Relaxed surfaces of NiWO4 (P2/c)

Miller indices refer to the conventional cell with roughly a = 4.6 Å, b = 5.7 Å, c = 4.9 Å, beta = 90.1°. A slab's termination, or an adsorbate's site, needn't be the most stable one. Unless it was free, the lattice is the bulk crystal's, which may come from another functional.

A (110) slab (12 Ni, 48 O and 12 W atoms), relaxed in r2SCAN+U:
72
Lattice="4.9181 0 0 -0.0053 14.6224 0 0 0 26.4422" pbc="T T F"
O 3.04 3.328 7.264
O 3.038 10.639 7.264
O 0.322 4.546 8.487
O 0.319 11.857 8.487
W 3.719 3.577 8.794
W 3.716 10.888 8.794
O 4.442 1.869 9.142
O 4.439 9.18 9.143
O 2.872 5.484 9.19
O 2.869 12.795 9.19
Ni 3.772 7.238 9.312
Ni 3.77 14.549 9.312
O 2.118 3.269 9.96
O 0.634 6.82 9.97
O 2.115 10.581 9.96
O 0.631 14.131 9.97
Ni 1.178 1.499 10.262
W 1.245 5.074 10.257
Ni 1.175 8.811 10.262
W 1.242 12.385 10.257
O 4.648 4.25 10.903
O 4.646 11.561 10.903
O 2.928 0.625 10.955
O 2.925 7.936 10.955
O 2.016 5.307 11.89
O 2.014 12.618 11.89
O 0.345 1.659 12.072
O 0.342 8.97 12.072
W 3.685 0.687 12.604
W 3.683 7.999 12.605
Ni 3.684 4.47 12.673
Ni 3.682 11.781 12.673
O 2.786 2.619 12.82
O 4.454 6.397 12.763
O 2.783 9.93 12.82
O 4.452 13.709 12.763
O 2.138 0.373 13.622
O 2.135 7.684 13.623
O 0.467 3.906 13.68
O 0.464 11.217 13.68
W 1.238 2.304 13.838
Ni 1.237 5.833 13.769
W 1.235 9.616 13.838
Ni 1.234 13.144 13.769
O 4.579 1.333 14.37
O 4.576 8.644 14.37
O 2.904 4.996 14.552
O 2.902 12.307 14.552
O 1.995 2.367 15.488
O 0.272 6.053 15.539
O 1.993 9.678 15.488
O 0.27 13.364 15.54
Ni 3.746 1.493 16.18
W 3.676 5.229 16.185
Ni 3.743 8.804 16.18
W 3.673 12.54 16.185
O 4.287 3.483 16.472
O 2.803 7.034 16.482
O 4.285 10.794 16.472
O 2.8 14.345 16.482
Ni 1.149 3.065 17.13
Ni 1.146 10.376 17.13
O 0.482 1.123 17.3
O 2.049 4.819 17.252
O 0.479 8.434 17.3
O 2.046 12.13 17.252
W 1.202 6.726 17.648
W 1.2 14.038 17.648
O 4.599 5.757 17.955
O 4.596 13.068 17.955
O 1.881 6.975 19.178
O 1.878 14.287 19.178

A (11-1) slab (16 Ni, 64 O and 16 W atoms), relaxed in r2SCAN+U:
96
Lattice="7.5089 0 0 1.0629 11.8464 0 0 0 25.7048" pbc="T T F"
O 6.85 3.023 7.495
O 5.595 5.237 7.469
O 3.626 8.946 7.495
O 2.372 11.16 7.468
O 2.94 5.885 7.723
O 7.226 11.809 7.722
Ni 5.217 1.631 8.217
Ni 1.995 7.555 8.217
O 3.524 0.377 8.265
O 3.923 3.2 8.288
O 7.81 6.301 8.265
O 8.209 9.124 8.288
W 7.295 4.458 8.446
W 4.071 10.381 8.446
W 4.194 5.011 8.571
W 8.48 10.934 8.57
Ni 2.328 1.963 8.83
Ni 6.614 7.886 8.83
O 1.335 3.757 9.127
O 5.621 9.68 9.126
O 0.673 0.9 9.416
O 4.959 6.823 9.417
O 6.141 4.363 9.811
O 2.919 10.286 9.811
O 5.636 1.573 10.23
O 2.413 7.496 10.23
O 3.57 5.084 10.42
O 7.855 11.007 10.42
O 3.005 2.164 10.708
O 7.291 8.087 10.708
Ni 2.025 3.926 11.094
Ni 6.311 9.849 11.094
W 7.471 0.975 11.181
W 4.248 6.898 11.181
O 0.747 5.515 11.313
O 5.033 11.438 11.313
O 0.332 2.722 11.461
O 4.618 8.646 11.461
W 4.339 1.331 11.599
W 1.116 7.254 11.599
Ni 6.581 4.317 11.749
Ni 3.358 10.241 11.75
O 1.304 0.166 12.061
O 5.59 6.089 12.061
O 4.979 3.208 12.356
O 1.756 9.131 12.356
O 6.136 0.787 12.534
O 2.913 6.71 12.534
O 2.439 3.879 13.171
O 6.725 9.803 13.171
O 3.596 1.458 13.349
O 7.882 7.382 13.349
O 7.271 4.5 13.644
O 4.048 10.423 13.644
Ni 1.994 0.349 13.955
Ni 6.28 6.272 13.955
W 4.236 3.335 14.106
W 1.013 9.258 14.106
O 0.734 1.944 14.244
O 5.02 7.867 14.244
O 4.605 5.075 14.391
O 1.383 10.998 14.391
W 1.105 3.691 14.524
W 5.391 9.614 14.524
Ni 6.55 0.74 14.611
Ni 3.327 6.664 14.611
O 5.57 2.502 14.997
O 2.347 8.425 14.997
O 1.783 5.505 15.285
O 6.069 11.428 15.285
O 2.939 3.093 15.475
O 7.225 9.016 15.475
O 2.434 0.303 15.894
O 6.72 6.227 15.894
O 0.393 3.766 16.288
O 4.679 9.689 16.288
O 7.241 0.91 16.579
O 4.017 6.832 16.578
Ni 6.247 2.703 16.875
Ni 3.024 8.627 16.875
W 1.159 5.579 17.134
W 5.445 11.501 17.134
W 1.281 0.208 17.259
W 5.566 6.131 17.259
O 4.652 1.466 17.417
O 5.051 4.288 17.44
O 1.429 7.389 17.417
O 1.828 10.212 17.44
Ni 3.358 3.035 17.488
Ni 7.644 8.959 17.488
O 2.412 4.704 17.982
O 6.698 10.627 17.983
O 1.727 1.644 18.21
O 7.266 5.352 18.236
O 6.012 7.566 18.21
O 4.043 11.275 18.236

A (120) slab (12 Ni, 48 O and 12 W atoms), relaxed in r2SCAN+U:
72
Lattice="4.9181 0 0 -0.0053 10.8272 0 0 0 31.714" pbc="T T F"
O 3.144 10.715 7.225
O 4.643 8.872 8.62
W 3.805 10.461 8.766
O 0.385 0.744 8.853
Ni 1.243 8.113 9.493
O 2.908 1.303 9.789
O 2.783 6.831 9.772
O 2.204 9.795 9.771
Ni 3.805 2.831 10.486
W 1.29 0.544 10.626
O 4.379 4.744 10.857
O 0.663 2.276 11.028
O 4.697 10.371 10.976
O 0.3 7.415 11.11
W 3.642 6.382 11.239
Ni 1.201 3.938 11.946
O 2.102 5.689 12.19
O 2.775 8.046 12.187
O 2.058 0.159 12.256
O 2.967 2.934 12.278
Ni 3.702 9.878 12.635
W 1.215 7.386 13.082
O 4.578 6.321 13.226
O 0.483 9 13.393
O 4.468 0.854 13.475
O 0.326 3.526 13.674
W 3.682 2.407 13.865
Ni 1.256 10.798 14.133
O 2.948 9.752 14.582
O 2.115 1.785 14.693
O 2.77 4.166 14.69
O 1.974 6.983 14.661
Ni 3.685 5.952 15.073
W 1.216 3.537 15.561
O 4.559 2.448 15.745
O 4.457 7.719 15.818
O 0.458 5.129 15.897
O 0.357 10.4 15.969
W 3.7 9.31 16.153
Ni 1.23 6.895 16.641
O 2.805 0.236 17.021
O 2.146 8.681 17.025
O 1.968 3.096 17.132
O 2.942 5.864 17.053
Ni 3.66 2.049 17.581
W 1.233 10.44 17.849
O 4.589 9.322 18.04
O 0.453 1.166 18.239
O 4.432 3.848 18.321
O 0.337 6.526 18.488
W 3.701 5.461 18.632
Ni 1.213 2.97 19.08
O 1.949 9.914 19.436
O 2.863 1.862 19.458
O 2.141 4.802 19.527
O 2.814 7.159 19.524
Ni 3.715 8.909 19.768
W 1.273 6.466 20.475
O 4.616 5.432 20.604
O 0.219 2.476 20.738
O 4.252 10.571 20.686
O 0.536 8.104 20.857
W 3.63 1.477 21.088
Ni 1.11 10.016 21.228
O 2.013 0.717 21.925
O 2.712 3.053 21.943
O 2.133 6.017 21.942
Ni 3.672 4.735 22.221
O 4.536 1.276 22.862
W 1.111 2.387 22.948
O 0.272 3.976 23.094
O 1.772 2.132 24.489
